Relaxed surfaces of VNi15Si8O32 (Cm)

Miller indices refer to the conventional cell with roughly a = 9.5 Å, b = 11.8 Å, c = 10.1 Å, beta = 90.0°. A slab's termination, or an adsorbate's site, needn't be the most stable one. Unless it was free, the lattice is the bulk crystal's, which may come from another functional.

A (001) slab (30 Ni, 64 O, 16 Si and 2 V atoms), relaxed in r2SCAN+U with the first 60 atoms held:
112
Lattice="7.5922 0 0 -1.6748 7.4051 0 0 0 34.4195" pbc="T T F"
Ni 3.814 0.024 11.89
Ni -0.818 3.725 11.89
V 2.976 3.725 12.349
Ni 0.016 0.02 12.368
O 6.976 1.863 13.023
O 4.957 3.494 13.025
O 2.314 5.606 13.025
O 0.279 7.216 13.023
O 4.483 0.865 13.721
Si 5.512 2.114 13.724
O -0.145 4.564 13.721
Si 0.846 5.842 13.724
O 2.309 2.889 14.144
O 5.271 6.596 14.113
Ni 2.637 0.929 14.683
Ni 0.325 2.778 14.683
Ni 5.602 4.622 14.675
Ni 3.272 6.483 14.675
O 5.924 2.649 15.239
O 1.277 6.363 15.239
O 0.789 0.988 15.626
O 3.749 4.692 15.622
Si 5.697 7.129 15.627
Si 2.74 3.428 15.652
O 3.31 2.05 16.343
O 1.269 3.68 16.343
O 6.265 5.753 16.327
O 4.229 7.38 16.327
Ni 5.256 1.818 16.976
Ni 0.614 5.527 16.976
Ni 1.45 1.815 17.445
Ni 4.417 5.527 17.443
O 7.102 2.049 18.097
O 5.068 3.679 18.087
O 2.47 5.755 18.087
O 0.432 7.379 18.097
O 4.588 0.986 18.798
Si 6.533 3.428 18.791
O -0.05 4.693 18.798
Si 1.902 7.128 18.791
O 2.117 2.65 19.176
O 5.087 6.366 19.18
Ni 6.429 0.925 19.749
Ni 4.114 2.77 19.729
Ni 1.794 4.623 19.729
Ni -0.516 6.474 19.749
O 6.104 2.897 20.304
O 1.479 6.593 20.304
O 0.679 0.85 20.694
Si 1.688 2.112 20.685
O 3.649 4.566 20.652
Si 4.658 5.829 20.69
O 3.159 1.859 21.381
O 1.116 3.492 21.381
O 6.118 5.571 21.401
O 4.084 7.197 21.401
Ni 3.813 0.023 22.053
Ni -0.818 3.724 22.053
Ni 0.015 0.019 22.531
V 2.976 3.724 22.512
Ni 1.32 1.651 7.656
Ni 4.294 5.373 7.663
O 2.131 0.025 7.916
O -0.446 2.084 7.916
O 5.09 3.734 7.907
O 2.519 5.789 7.907
Si 6.536 3.433 8.61
Si 1.907 7.132 8.61
O 4.577 0.972 8.711
O -0.062 4.679 8.711
O 2.138 2.675 9.048
O 5.109 6.393 9.059
Ni 6.394 0.938 9.575
Ni 4.133 2.739 9.552
Ni 1.76 4.636 9.552
Ni -0.495 6.443 9.575
O 6.086 2.876 10.124
O 1.463 6.57 10.124
O 0.684 0.857 10.515
O 3.655 4.573 10.477
Si 1.691 2.116 10.567
Si 4.661 5.833 10.578
O 3.163 1.86 11.24
O 1.116 3.495 11.24
O 6.123 5.574 11.265
O 4.086 7.202 11.265
O 6.982 1.866 23.158
O 4.962 3.5 23.16
O 2.319 5.611 23.16
O 0.28 7.221 23.158
Si 5.517 2.119 23.838
Si 0.85 5.848 23.838
O 4.49 0.874 23.898
O -0.138 4.572 23.898
O 2.293 2.87 24.324
O 5.255 6.576 24.289
Ni 5.568 4.637 24.847
Ni 3.294 6.453 24.847
Ni 2.603 0.943 24.86
Ni 0.346 2.747 24.86
O 5.948 2.679 25.361
O 1.301 6.393 25.361
O 0.779 0.975 25.712
O 3.74 4.68 25.699
Si 2.746 3.437 25.832
Si 5.701 7.135 25.805
O 5.926 0.027 26.502
O 3.361 2.091 26.528
O 1.298 3.74 26.528
O -1.281 5.786 26.502
Ni 5.134 1.665 26.76
Ni 0.491 5.374 26.76
